Relaxed structures from a DFT study of GaMe3 adsorbed on fluorinated monoclinic HfO2(001), with 7.6 bridging F per nm²

They can include metastable forms and reference structures, such as a clean host or a free molecule. Learned potentials proposed many of the starting structures, and made any amorphous part.

A slab (C3F16GaH9Hf32O56), relaxed in r2SCAN+rVV10 with the first 28 atoms held:
117
Lattice="10.179 0 0 0 10.3684 0 0 0 31" pbc="T T F"
F 4.031 1.17 5
F 9.121 1.17 5
F 4.032 6.354 5
F 9.121 6.354 5
O 4.256 3.743 5.235
O 9.346 3.743 5.235
O 4.256 8.927 5.235
O 9.346 8.927 5.235
F 1.398 0.967 5.609
F 6.487 0.967 5.609
F 1.398 6.151 5.609
F 6.488 6.151 5.609
Hf 3.034 4.912 6.149
Hf 8.123 4.912 6.149
Hf 3.034 10.096 6.149
Hf 8.123 10.096 6.149
Hf 0.001 2.387 6.374
Hf 5.09 2.387 6.374
Hf 0.001 7.572 6.374
Hf 5.09 7.572 6.374
O 1.676 3.53 6.748
O 6.765 3.53 6.748
O 1.676 8.714 6.748
O 6.765 8.714 6.748
O 3.606 1.24 7.465
O 8.695 1.24 7.466
O 3.606 6.424 7.466
O 8.695 6.424 7.465
O 4.038 3.887 7.766
O 9.127 3.889 7.767
O 4.034 9.075 7.776
O 9.131 9.074 7.768
O 0.856 1.597 8.266
O 5.936 1.601 8.27
O 0.85 6.785 8.263
O 5.942 6.783 8.263
Hf 2.464 2.773 8.666
Hf 7.55 2.771 8.66
Hf 2.454 7.964 8.67
Hf 7.551 7.959 8.662
Hf 4.705 0.227 9.12
Hf 9.811 0.221 9.119
Hf 4.707 5.409 9.107
Hf 9.793 5.411 9.108
O 1.269 4.218 9.442
O 6.356 4.213 9.446
O 6.366 9.416 9.433
O 1.281 9.407 9.468
O 3.133 1.324 10.078
O 8.234 1.324 10.056
O 3.137 6.51 10.051
O 8.226 6.507 10.052
O 3.616 3.835 10.336
O 8.698 3.845 10.337
O 8.714 9.026 10.335
O 3.619 9.036 10.363
O 0.4 6.14 10.939
O 5.473 6.122 10.948
O 0.396 0.947 10.968
O 5.476 0.938 10.97
Hf 7.127 4.936 11.281
Hf 2.059 4.953 11.267
Hf 2.073 10.144 11.331
Hf 7.142 10.121 11.277
Hf 9.36 2.391 11.722
Hf 4.297 7.591 11.736
Hf 9.396 7.585 11.724
Hf 4.278 2.385 11.756
O 0.798 3.579 12.109
O 5.898 3.554 12.133
O 0.849 8.736 12.121
O 5.955 8.693 12.07
O 7.776 1.278 12.639
O 2.709 6.481 12.632
O 7.817 6.457 12.625
O 2.689 1.308 12.705
O 8.236 3.925 12.92
O 3.148 3.95 12.892
O 8.268 9.117 12.91
O 3.194 9.153 12.981
O 10.121 1.673 13.642
O 5.09 6.806 13.632
O 5.032 1.67 13.699
O 10.159 6.838 13.652
Hf 1.625 2.801 13.95
Hf 6.743 2.777 14.021
Hf 6.785 7.923 13.975
Hf 1.673 7.96 14.006
Hf 8.808 5.443 14.248
Hf 3.719 5.453 14.24
Hf 8.791 0.264 14.254
Hf 3.744 0.282 14.447
F 5.383 9.319 14.613
F 0.262 9.409 14.739
F 0.265 4.218 14.763
F 5.352 4.211 14.782
O 2.322 1.445 15.243
O 7.571 1.43 15.184
O 2.507 6.611 15.174
O 7.593 6.6 15.177
F 2.699 3.979 15.323
F 7.812 3.99 15.387
F 2.653 9.153 15.42
F 7.797 9.172 15.371
H 5.572 0.737 16.233
C 4.682 0.41 16.786
H 4.727 9.694 16.889
Ga 2.842 1.356 17.194
H 4.125 3.575 17.469
H 0.505 0.472 17.648
H 1.647 9.489 17.678
H 4.928 0.797 17.784
H 2.428 3.807 17.903
C 1.502 0.159 17.971
C 3.266 3.112 17.955
H 3.513 2.965 19.01
H 1.518 0.224 19.061

A slab (C3F16GaH9Hf32O56), relaxed in r2SCAN+rVV10 with the first 28 atoms held:
117
Lattice="10.179 0 0 0 10.3684 0 0 0 31" pbc="T T F"
F 4.031 1.17 5
F 9.121 1.17 5
F 4.032 6.354 5
F 9.121 6.354 5
O 4.256 3.743 5.235
O 9.346 3.743 5.235
O 4.256 8.927 5.235
O 9.346 8.927 5.235
F 1.398 0.967 5.609
F 6.487 0.967 5.609
F 1.398 6.151 5.609
F 6.488 6.151 5.609
Hf 3.034 4.912 6.149
Hf 8.123 4.912 6.149
Hf 3.034 10.096 6.149
Hf 8.123 10.096 6.149
Hf 0.001 2.387 6.374
Hf 5.09 2.387 6.374
Hf 0.001 7.572 6.374
Hf 5.09 7.572 6.374
O 1.676 3.53 6.748
O 6.765 3.53 6.748
O 1.676 8.714 6.748
O 6.765 8.714 6.748
O 3.606 1.24 7.465
O 8.695 1.24 7.466
O 3.606 6.424 7.466
O 8.695 6.424 7.465
O 4.038 3.889 7.767
O 9.127 3.887 7.766
O 4.042 9.073 7.768
O 9.123 9.075 7.776
O 0.847 1.601 8.27
O 5.945 1.597 8.266
O 0.853 6.783 8.263
O 5.94 6.785 8.263
Hf 2.461 2.771 8.66
Hf 7.553 2.773 8.666
Hf 2.462 7.959 8.662
Hf 7.543 7.964 8.67
Hf 4.722 0.221 9.119
Hf 9.794 0.227 9.12
Hf 4.703 5.411 9.108
Hf 9.796 5.409 9.107
O 1.266 4.213 9.446
O 6.358 4.218 9.442
O 1.276 9.415 9.433
O 6.371 9.407 9.468
O 3.144 1.324 10.055
O 8.222 1.323 10.078
O 3.136 6.507 10.052
O 8.226 6.51 10.051
O 3.608 3.846 10.337
O 8.705 3.835 10.336
O 3.624 9.026 10.335
O 8.709 9.036 10.363
O 0.383 6.123 10.948
O 5.489 6.139 10.94
O 0.386 0.938 10.969
O 5.485 0.946 10.968
Hf 2.038 4.937 11.281
Hf 7.148 4.953 11.267
Hf 2.052 10.12 11.277
Hf 7.162 10.144 11.332
Hf 4.27 2.392 11.721
Hf 4.307 7.585 11.725
Hf 9.386 7.591 11.737
Hf 9.368 2.385 11.755
O 0.808 3.554 12.132
O 5.888 3.578 12.109
O 0.864 8.695 12.073
O 5.94 8.733 12.121
O 2.684 1.278 12.637
O 2.727 6.457 12.625
O 7.8 6.481 12.632
O 7.779 1.309 12.704
O 3.146 3.926 12.919
O 8.236 3.951 12.891
O 3.177 9.116 12.909
O 8.283 9.154 12.982
O 5.027 1.677 13.64
O 10.178 6.806 13.633
O 10.118 1.672 13.698
O 5.069 6.839 13.653
Hf 6.714 2.797 13.95
Hf 1.654 2.777 14.02
Hf 1.694 7.922 13.977
Hf 6.765 7.957 14.007
Hf 3.72 5.442 14.248
Hf 8.809 5.448 14.24
Hf 3.701 0.264 14.252
Hf 8.832 0.281 14.448
F 0.293 9.318 14.622
F 5.356 9.411 14.732
F 0.27 4.213 14.783
F 5.365 4.222 14.762
O 2.478 1.428 15.182
O 7.386 1.421 15.238
O 2.503 6.598 15.177
O 7.59 6.598 15.173
F 7.809 3.959 15.324
F 2.73 3.986 15.386
F 7.754 9.14 15.423
F 2.713 9.17 15.371
H 0.47 0.78 16.206
C 9.77 0.448 16.775
H 9.853 9.738 16.914
Ga 7.873 1.288 17.193
H 5.786 10.184 17.281
H 9.017 3.567 17.584
H 10.009 0.883 17.755
H 7.283 3.702 17.888
C 6.647 10.322 17.938
C 8.151 3.051 18
H 7.129 9.349 18.043
H 6.279 0.268 18.916
H 8.322 2.905 19.07

A slab (C3F16GaH9Hf32O56), relaxed in r2SCAN+rVV10 with the first 28 atoms held:
117
Lattice="10.179 0 0 0 10.3684 0 0 0 31" pbc="T T F"
F 4.031 1.17 5
F 9.121 1.17 5
F 4.032 6.354 5
F 9.121 6.354 5
O 4.256 3.743 5.235
O 9.346 3.743 5.235
O 4.256 8.927 5.235
O 9.346 8.927 5.235
F 1.398 0.967 5.609
F 6.487 0.967 5.609
F 1.398 6.151 5.609
F 6.488 6.151 5.609
Hf 3.034 4.912 6.149
Hf 8.123 4.912 6.149
Hf 3.034 10.096 6.149
Hf 8.123 10.096 6.149
Hf 0.001 2.387 6.374
Hf 5.09 2.387 6.374
Hf 0.001 7.572 6.374
Hf 5.09 7.572 6.374
O 1.676 3.53 6.748
O 6.765 3.53 6.748
O 1.676 8.714 6.748
O 6.765 8.714 6.748
O 3.606 1.24 7.465
O 8.695 1.24 7.466
O 3.606 6.424 7.466
O 8.695 6.424 7.465
O 4.034 3.891 7.776
O 9.132 3.889 7.768
O 4.038 9.072 7.766
O 9.127 9.073 7.767
O 0.851 1.601 8.262
O 5.943 1.599 8.263
O 0.855 6.781 8.266
O 5.936 6.786 8.27
Hf 2.454 2.781 8.67
Hf 7.551 2.776 8.662
Hf 2.464 7.957 8.667
Hf 7.551 7.955 8.66
Hf 4.707 0.225 9.107
Hf 9.793 0.227 9.108
Hf 4.705 5.411 9.12
Hf 9.811 5.405 9.118
O 6.367 4.232 9.432
O 1.269 9.402 9.442
O 6.356 9.398 9.446
O 1.281 4.223 9.468
O 3.138 1.326 10.051
O 8.226 1.323 10.052
O 3.133 6.508 10.078
O 8.234 6.508 10.056
O 8.714 3.842 10.335
O 3.616 9.019 10.336
O 8.698 9.03 10.337
O 3.619 3.853 10.363
O 5.473 0.938 10.948
O 0.401 0.957 10.939
O 0.397 6.132 10.967
O 5.476 6.122 10.97
Hf 7.143 4.937 11.278
Hf 2.073 4.96 11.331
Hf 2.059 10.137 11.267
Hf 7.128 10.121 11.281
Hf 4.297 2.407 11.736
Hf 9.396 2.401 11.724
Hf 9.36 7.576 11.722
Hf 4.279 7.569 11.756
O 5.956 3.509 12.068
O 0.848 3.553 12.122
O 5.898 8.738 12.132
O 0.798 8.764 12.109
O 2.709 1.296 12.632
O 7.817 1.273 12.625
O 7.777 6.462 12.639
O 2.69 6.492 12.705
O 8.268 3.933 12.91
O 3.149 9.134 12.892
O 8.236 9.109 12.92
O 3.194 3.969 12.981
O 5.091 1.621 13.63
O 10.123 6.856 13.642
O 10.16 1.653 13.652
O 5.034 6.853 13.698
Hf 6.785 2.738 13.974
Hf 1.673 2.778 14.007
Hf 1.625 7.986 13.95
Hf 6.743 7.962 14.022
Hf 3.719 0.27 14.24
Hf 8.808 0.259 14.248
Hf 8.791 5.448 14.255
Hf 3.745 5.467 14.446
F 5.382 4.133 14.609
F 0.26 4.224 14.741
F 0.262 9.399 14.764
F 5.349 9.394 14.782
O 2.511 1.432 15.174
O 7.594 1.418 15.178
O 2.332 6.638 15.245
O 7.573 6.617 15.184
F 2.691 9.172 15.323
F 2.648 3.974 15.42
F 7.794 3.99 15.371
F 7.808 9.177 15.387
H 5.588 5.902 16.243
C 4.69 5.582 16.786
H 4.715 4.496 16.878
Ga 2.871 6.569 17.193
H 4.203 8.763 17.42
H 1.584 4.378 17.63
H 0.516 5.784 17.735
H 4.935 5.952 17.791
C 3.347 8.32 17.932
H 2.522 9.032 17.902
C 1.511 5.405 17.985
H 3.624 8.172 18.98
H 1.588 5.405 19.074

A slab (C3F16GaH9Hf32O56), relaxed in r2SCAN+rVV10 with the first 28 atoms held:
117
Lattice="10.179 0 0 0 10.3684 0 0 0 31" pbc="T T F"
F 4.031 1.17 5
F 9.121 1.17 5
F 4.032 6.354 5
F 9.121 6.354 5
O 4.256 3.743 5.235
O 9.346 3.743 5.235
O 4.256 8.927 5.235
O 9.346 8.927 5.235
F 1.398 0.967 5.609
F 6.487 0.967 5.609
F 1.398 6.151 5.609
F 6.488 6.151 5.609
Hf 3.034 4.912 6.149
Hf 8.123 4.912 6.149
Hf 3.034 10.096 6.149
Hf 8.123 10.096 6.149
Hf 0.001 2.387 6.374
Hf 5.09 2.387 6.374
Hf 0.001 7.572 6.374
Hf 5.09 7.572 6.374
O 1.676 3.53 6.748
O 6.765 3.53 6.748
O 1.676 8.714 6.748
O 6.765 8.714 6.748
O 3.606 1.24 7.465
O 8.695 1.24 7.466
O 3.606 6.424 7.466
O 8.695 6.424 7.465
O 4.037 3.888 7.768
O 9.128 3.889 7.766
O 4.036 9.074 7.774
O 9.13 9.074 7.77
O 0.852 1.599 8.268
O 5.94 1.6 8.267
O 0.851 6.785 8.264
O 5.941 6.784 8.264
Hf 2.462 2.775 8.665
Hf 7.552 2.772 8.662
Hf 2.456 7.963 8.669
Hf 7.55 7.959 8.663
Hf 4.708 0.226 9.115
Hf 9.805 0.222 9.121
Hf 4.704 5.41 9.11
Hf 9.796 5.409 9.108
O 1.271 4.219 9.446
O 6.356 4.215 9.445
O 6.367 9.414 9.439
O 1.276 9.405 9.462
O 8.228 6.506 10.048
O 3.138 1.325 10.062
O 8.228 1.323 10.067
O 3.136 6.511 10.056
O 3.614 3.843 10.341
O 8.703 3.842 10.332
O 8.711 9.028 10.34
O 3.62 9.034 10.358
O 0.396 6.135 10.948
O 5.476 6.125 10.949
O 0.392 0.942 10.97
O 5.481 0.942 10.963
Hf 2.052 4.944 11.283
Hf 7.139 4.947 11.271
Hf 2.069 10.139 11.316
Hf 7.141 10.124 11.284
Hf 4.279 2.389 11.741
Hf 9.37 2.396 11.734
Hf 4.291 7.584 11.736
Hf 9.403 7.592 11.728
O 0.807 3.561 12.111
O 5.907 3.561 12.127
O 0.847 8.74 12.127
O 5.952 8.694 12.076
O 2.707 6.475 12.64
O 7.82 6.468 12.622
O 2.705 1.3 12.66
O 7.769 1.284 12.674
O 3.148 3.943 12.914
O 8.241 3.938 12.901
O 8.271 9.133 12.918
O 3.181 9.144 12.968
O 5.076 6.809 13.641
O 5.039 1.679 13.665
O 10.1 1.681 13.666
O 10.161 6.856 13.659
Hf 1.641 2.774 14.004
Hf 6.737 2.788 13.987
Hf 6.771 7.919 13.976
Hf 1.682 7.963 14.022
Hf 8.821 5.448 14.242
Hf 8.793 0.255 14.276
Hf 3.711 5.44 14.256
Hf 3.706 0.294 14.382
F 5.392 9.341 14.629
F 0.273 9.423 14.748
F 0.3 4.242 14.765
F 5.385 4.222 14.764
O 2.328 1.388 15.175
O 7.529 1.415 15.241
O 2.486 6.595 15.18
O 7.584 6.584 15.169
F 7.857 3.959 15.342
F 2.767 3.948 15.38
F 2.723 9.146 15.435
F 7.802 9.152 15.366
H 4.694 1.617 16.084
H 4.936 10.203 16.521
C 4.976 0.876 16.845
Ga 6.874 1.356 17.326
H 6.359 3.91 17.461
H 9.137 0.149 17.571
H 4.26 1.01 17.655
H 7.836 9.366 17.881
C 8.147 0.03 18.027
C 6.992 3.202 17.998
H 8.012 3.586 17.992
H 6.653 3.181 19.039
H 8.286 0.204 19.097

A slab (C3F16GaH9Hf32O56), relaxed in r2SCAN+rVV10 with the first 28 atoms held:
117
Lattice="10.179 0 0 0 10.3684 0 0 0 31" pbc="T T F"
F 4.031 1.17 5
F 9.121 1.17 5
F 4.032 6.354 5
F 9.121 6.354 5
O 4.256 3.743 5.235
O 9.346 3.743 5.235
O 4.256 8.927 5.235
O 9.346 8.927 5.235
F 1.398 0.967 5.609
F 6.487 0.967 5.609
F 1.398 6.151 5.609
F 6.488 6.151 5.609
Hf 3.034 4.912 6.149
Hf 8.123 4.912 6.149
Hf 3.034 10.096 6.149
Hf 8.123 10.096 6.149
Hf 0.001 2.387 6.374
Hf 5.09 2.387 6.374
Hf 0.001 7.572 6.374
Hf 5.09 7.572 6.374
O 1.676 3.53 6.748
O 6.765 3.53 6.748
O 1.676 8.714 6.748
O 6.765 8.714 6.748
O 3.606 1.24 7.465
O 8.695 1.24 7.466
O 3.606 6.424 7.466
O 8.695 6.424 7.465
O 4.037 3.889 7.768
O 9.127 3.889 7.768
O 4.04 9.073 7.77
O 9.123 9.073 7.779
O 0.851 1.598 8.266
O 5.944 1.598 8.264
O 0.854 6.781 8.262
O 5.941 6.785 8.263
Hf 2.46 2.773 8.662
Hf 7.551 2.775 8.665
Hf 2.46 7.959 8.663
Hf 7.543 7.963 8.673
Hf 4.719 0.223 9.117
Hf 9.795 0.227 9.117
Hf 4.705 5.411 9.11
Hf 9.794 5.412 9.11
O 6.36 4.221 9.445
O 1.272 9.405 9.444
O 1.263 4.214 9.451
O 6.371 9.406 9.465
O 3.145 1.325 10.054
O 8.23 1.325 10.058
O 3.139 6.511 10.053
O 8.229 6.513 10.056
O 8.705 3.845 10.341
O 3.609 3.85 10.338
O 3.622 9.03 10.341
O 8.709 9.038 10.378
O 5.488 6.14 10.945
O 0.396 0.947 10.96
O 5.488 0.946 10.96
O 0.389 6.135 10.951
Hf 2.044 4.941 11.285
Hf 7.143 4.95 11.28
Hf 2.05 10.121 11.284
Hf 7.158 10.144 11.325
Hf 4.28 2.394 11.722
Hf 9.381 2.398 11.737
Hf 4.3 7.586 11.725
Hf 9.388 7.586 11.747
O 0.82 3.565 12.137
O 5.899 3.569 12.106
O 0.85 8.713 12.103
O 5.933 8.736 12.126
O 2.692 1.274 12.637
O 7.812 1.316 12.646
O 2.726 6.458 12.633
O 7.798 6.484 12.643
O 3.157 3.925 12.923
O 8.242 3.955 12.911
O 3.176 9.109 12.922
O 8.256 9.156 13.009
O 5.031 1.673 13.627
O 10.134 1.681 13.683
O 5.075 6.837 13.651
O 10.17 6.805 13.65
Hf 1.669 2.773 14.021
Hf 6.728 2.773 13.981
Hf 1.683 7.93 14.002
Hf 6.756 7.942 14.009
Hf 3.722 0.259 14.251
Hf 3.727 5.439 14.252
Hf 8.809 5.434 14.26
Hf 8.819 0.314 14.393
F 0.288 9.324 14.67
F 0.289 4.218 14.782
F 5.385 4.229 14.769
F 5.392 9.403 14.764
O 7.365 1.349 15.143
O 2.511 1.428 15.18
O 2.518 6.604 15.184
O 7.567 6.586 15.183
F 7.86 3.926 15.378
F 2.742 3.986 15.392
F 2.726 9.175 15.388
F 7.839 9.118 15.499
H 0.631 0.662 16.328
H 9.364 1.749 16.379
C 9.815 0.819 16.748
H 9.401 7.174 16.989
H 0.707 8.125 17.228
Ga 8.76 9.567 17.413
C 9.867 7.964 17.583
H 6.608 0.469 17.821
H 10.018 1.1 17.793
C 7.109 10.02 18.341
H 6.434 9.163 18.384
H 9.917 7.607 18.613
H 7.307 10.336 19.367
